Relaxed structures: Fm-3m Na2Se(111) on P-3m1 MgI2(0001)

3 cells of Na2Se(111) on 4 of MgI2(0001), with [11-2] along [11-20]; the film is strained by +0.7% and +0.7% in the plane and −0.4% along its normal. The learned potential PET-MAD placed the film on the substrate, for up to three pairs of terminations. DFT then relaxed up to 6 Å on each side of the interface, with the rest of the substrate held and the rest of the film rigid, and the same atoms of each slab alone.

The interface (24 I, 12 Mg, 30 Na and 15 Se atoms), relaxed in r2SCAN+rVV10:
81
Lattice="8.3107 0 0 -4.1553 7.1972 0 0 0 50.4" pbc="T T F"
I 2.075 1.196 6.514
I 6.23 1.196 6.514
I -0.003 4.794 6.514
I 4.152 4.794 6.514
Mg 2.073 3.593 8.168
Mg 6.228 3.593 8.168
Mg -0.005 7.192 8.168
Mg 4.15 7.192 8.168
I -0.005 2.395 9.829
I 4.151 2.395 9.829
I -2.082 5.993 9.829
I 2.073 5.993 9.829
I 2.078 1.2 13.349
I 6.233 1.2 13.349
I 0 4.798 13.349
I 4.155 4.798 13.349
Mg 0 0 15.014
Mg 4.155 0 15.014
Mg -2.078 3.599 15.014
Mg 2.078 3.599 15.014
I 0 2.399 16.68
I 4.155 2.399 16.68
I -2.078 5.998 16.68
I 2.078 5.998 16.68
I 2.078 1.172 20.171
I 6.249 1.186 20.172
I 0.005 4.781 20.174
I 4.153 4.794 20.172
Mg 2.08 3.566 21.83
Mg 6.223 3.593 21.831
Mg 0.016 7.187 21.831
Mg 4.16 7.183 21.859
I -0.006 2.384 23.516
I 4.156 2.387 23.491
I -2.07 5.988 23.517
I 2.081 5.975 23.511
Na 1.424 2.287 26.633
Na 5.571 4.682 26.631
Na 1.415 7.091 26.642
Se 4.189 2.287 27.502
Se 0.033 4.687 27.46
Se 4.189 7.086 27.461
Na 6.964 2.289 28.477
Na 2.802 4.69 28.477
Na -1.355 7.082 28.477
Na 4.189 2.287 30.417
Na 0.033 4.687 30.402
Na 4.188 7.086 30.402
Se 6.959 2.288 31.386
Se 2.804 4.687 31.386
Se -1.351 7.086 31.386
Na 1.418 2.288 32.352
Na 5.574 4.687 32.352
Na 1.418 7.086 32.352
Na 6.959 2.288 34.294
Na 2.803 4.686 34.294
Na -1.352 7.086 34.294
Se 1.419 2.288 35.26
Se 5.574 4.687 35.26
Se 1.419 7.086 35.26
Na 4.188 2.288 36.226
Na 0.033 4.687 36.226
Na 4.188 7.086 36.226
Na 1.418 2.288 38.168
Na 5.573 4.686 38.168
Na 1.418 7.086 38.168
Se 4.189 2.288 39.134
Se 0.034 4.687 39.134
Se 4.189 7.086 39.134
Na 6.953 2.285 40.1
Na 2.797 4.684 40.1
Na -1.358 7.083 40.1
Na 4.197 2.293 42.027
Na 0.041 4.692 42.027
Na 4.197 7.091 42.027
Se 6.964 2.288 43.041
Se 2.809 4.687 43.041
Se -1.347 7.087 43.041
Na 1.421 2.288 43.895
Na 5.577 4.687 43.895
Na 1.421 7.087 43.895

The strained slab of Fm-3m Na2Se(111) alone (30 Na and 15 Se atoms), relaxed in r2SCAN+rVV10:
45
Lattice="8.3107 0 0 -4.1553 7.1972 0 0 0 30.72" pbc="T T F"
Na 1.423 2.29 6.737
Na 5.579 4.689 6.736
Na 1.425 7.085 6.734
Se 4.196 2.286 7.578
Se 0.04 4.686 7.579
Se 4.196 7.084 7.58
Na 6.966 2.289 8.585
Na 2.814 4.685 8.585
Na -1.343 7.087 8.584
Na 4.187 2.286 10.511
Na 0.036 4.682 10.514
Na 4.189 7.079 10.509
Se 6.96 2.286 11.477
Se 2.804 4.685 11.477
Se -1.351 7.084 11.477
Na 1.419 2.285 12.443
Na 5.574 4.685 12.443
Na 1.419 7.084 12.443
Na 6.959 2.285 14.384
Na 2.804 4.684 14.384
Na -1.352 7.083 14.384
Se 1.419 2.286 15.351
Se 5.574 4.685 15.351
Se 1.419 7.084 15.351
Na 4.189 2.285 16.317
Na 0.033 4.685 16.317
Na 4.189 7.084 16.317
Na 1.419 2.285 18.259
Na 5.574 4.684 18.259
Na 1.419 7.083 18.259
Se 4.189 2.286 19.225
Se 0.034 4.685 19.225
Se 4.189 7.084 19.225
Na 6.953 2.283 20.191
Na 2.798 4.682 20.191
Na -1.358 7.081 20.191
Na 4.197 2.29 22.118
Na 0.042 4.689 22.118
Na 4.197 7.088 22.118
Se 6.964 2.286 23.132
Se 2.809 4.685 23.132
Se -1.346 7.084 23.132
Na 1.422 2.286 23.986
Na 5.577 4.685 23.986
Na 1.422 7.084 23.986
